Relaxed surfaces of YRhTe (F-43m)

Miller indices refer to the conventional cell with roughly a = 6.5 Å. A slab's termination, or an adsorbate's site, needn't be the most stable one. Unless it was free, the lattice is the bulk crystal's, which may come from another functional.

A (110) slab (4 Rh, 4 Te and 4 Y atoms), relaxed in RPBE:
12
Lattice="4.6556 0 0 0 6.584 0 0 0 22.2833" pbc="T T F"
Te 0 3.317 7.536
Y 0 0.007 7.735
Rh 2.328 1.568 7.879
Y 2.328 3.296 9.917
Rh 0 5.013 9.997
Te 2.328 6.551 10.002
Rh 2.328 1.721 12.286
Te 0 3.259 12.281
Y 0 0.004 12.366
Rh 0 4.86 14.404
Y 2.328 3.299 14.549
Te 2.328 0.025 14.748

A (110) slab with H added as an adsorbate (1 H, 8 Rh, 8 Te and 8 Y atoms), relaxed in RPBE with the first 12 atoms held:
25
Lattice="4.6556 6.584 0 -4.6556 6.584 0 0 0 22.2833" pbc="T T F"
Te 0 3.317 6.286
Te 0 9.901 6.286
Y 0 0.007 6.485
Y 0 6.591 6.485
Rh -2.328 8.152 6.629
Rh 2.328 8.152 6.629
Y -2.328 3.296 8.667
Y 2.328 3.296 8.667
Rh 0 5.013 8.747
Rh 0 11.597 8.747
Te -2.328 6.551 8.752
Te 2.328 6.551 8.752
Te 0 3.289 11.002
Rh -2.34 8.296 11.043
Rh 2.34 8.296 11.043
Y 0 6.6 11.091
Te 0 9.836 11.057
Y 0 13.165 11.123
Rh 0 11.438 13.157
Rh 0 4.817 13.317
Te -2.291 6.558 13.43
Te 2.291 6.558 13.43
Y -2.357 9.821 13.366
Y 2.357 9.821 13.366
H 0 3.384 14.284
